Relaxed surfaces of Y2HfN3 (P-3m1)

Miller indices refer to the conventional cell with roughly a = 3.4 Å, c = 8.3 Å. A slab's termination, or an adsorbate's site, needn't be the most stable one. Unless it was free, the lattice is the bulk crystal's, which may come from another functional.

A (10-12) slab (4 Hf, 12 N and 8 Y atoms), relaxed in RPBE:
24
Lattice="3.3792 0 0 0 10.2193 0 0 0 22.6807" pbc="T T F"
Y 1.69 1.733 7.727
N 0 3.46 7.702
Y 1.69 5.182 7.781
N 0 10.049 7.757
N 0 6.985 7.877
Hf 1.69 8.534 7.975
N 1.69 1.755 10.06
Y 0 3.49 10.128
N 1.69 8.455 10.071
Y 0 0.061 10.169
N 1.69 5.288 10.162
Hf 0 6.833 10.19
Y 1.69 1.778 12.512
Hf 1.69 5.226 12.491
N 0 6.771 12.519
N 0 0.084 12.621
N 0 3.603 12.61
Y 1.69 8.568 12.553
Hf 0 3.525 14.706
N 1.69 5.074 14.804
N 1.69 2.01 14.924
Y 0 6.877 14.899
Y 0 0.106 14.954
N 1.69 8.599 14.979

A (10-12) slab with N added as an adsorbate (8 Hf, 25 N and 16 Y atoms), relaxed in RPBE with the first 24 atoms held:
49
Lattice="6.7583 0 0 0 10.2193 0 0 0 22.6807" pbc="T T F"
Y 1.69 1.733 6.477
Y 5.069 1.733 6.477
N 0 3.46 6.452
N 3.379 3.46 6.452
Y 1.69 5.182 6.531
Y 5.069 5.182 6.531
N 0 10.049 6.507
N 3.379 10.049 6.507
N 0 6.985 6.627
N 3.379 6.985 6.627
Hf 1.69 8.534 6.725
Hf 5.069 8.534 6.725
N 1.69 1.755 8.81
N 5.069 1.755 8.81
N 1.69 8.455 8.821
N 5.069 8.455 8.821
Y 0 0.061 8.919
Y 3.379 0.061 8.919
Y 0 3.49 8.878
Y 3.379 3.49 8.878
N 1.69 5.288 8.912
N 5.069 5.288 8.912
Hf 0 6.833 8.94
Hf 3.379 6.833 8.94
Hf 1.69 5.234 11.241
N 3.389 0.1 11.346
N 6.748 0.1 11.346
Y 1.69 1.779 11.274
Y 5.069 1.766 11.287
Hf 5.069 5.242 11.253
N 3.388 6.764 11.271
N 6.75 6.764 11.271
Y 1.69 8.582 11.294
Y 5.069 8.572 11.337
N 3.381 3.605 11.375
N 6.757 3.605 11.375
N 1.69 8.61 13.429
Hf 0.005 3.539 13.465
Hf 3.374 3.539 13.465
N 1.69 5.083 13.56
N 5.069 5.104 13.566
N 1.69 2.018 13.673
N 5.069 2.005 13.69
N 5.069 8.614 13.719
Y 0.016 0.102 13.795
Y 3.363 0.102 13.795
Y 0.019 6.907 13.754
Y 3.36 6.907 13.754
N 1.69 8.583 14.833

A (10-12) slab with N added as an adsorbate (8 Hf, 25 N and 16 Y atoms), relaxed in RPBE with the first 24 atoms held:
49
Lattice="6.7583 0 0 0 10.2193 0 0 0 22.6807" pbc="T T F"
Y 1.69 1.733 6.477
Y 5.069 1.733 6.477
N 0 3.46 6.452
N 3.379 3.46 6.452
Y 1.69 5.182 6.531
Y 5.069 5.182 6.531
N 0 10.049 6.507
N 3.379 10.049 6.507
N 0 6.985 6.627
N 3.379 6.985 6.627
Hf 1.69 8.534 6.725
Hf 5.069 8.534 6.725
N 1.69 1.755 8.81
N 5.069 1.755 8.81
N 1.69 8.455 8.821
N 5.069 8.455 8.821
Y 0 0.061 8.919
Y 3.379 0.061 8.919
Y 0 3.49 8.878
Y 3.379 3.49 8.878
N 1.69 5.288 8.912
N 5.069 5.288 8.912
Hf 0 6.833 8.94
Hf 3.379 6.833 8.94
Hf 5.069 5.221 11.241
Y 1.69 1.779 11.275
Y 5.069 1.789 11.273
Hf 1.69 5.201 11.272
N 3.391 6.768 11.256
N 6.747 6.768 11.256
Y 1.69 8.563 11.301
Y 5.069 8.562 11.322
N 3.382 0.08 11.387
N 6.755 0.08 11.387
N 3.39 3.596 11.368
N 6.747 3.596 11.368
N 1.69 5.135 13.286
Hf 3.387 3.527 13.541
Hf 6.751 3.527 13.541
N 5.069 5.077 13.549
Y 0.011 0.103 13.71
Y 3.368 0.103 13.71
N 1.69 1.989 13.662
N 5.069 2.05 13.694
Y 0.008 6.871 13.74
Y 3.371 6.871 13.74
N 1.69 8.598 13.733
N 5.069 8.563 13.742
N 1.69 4.969 14.683
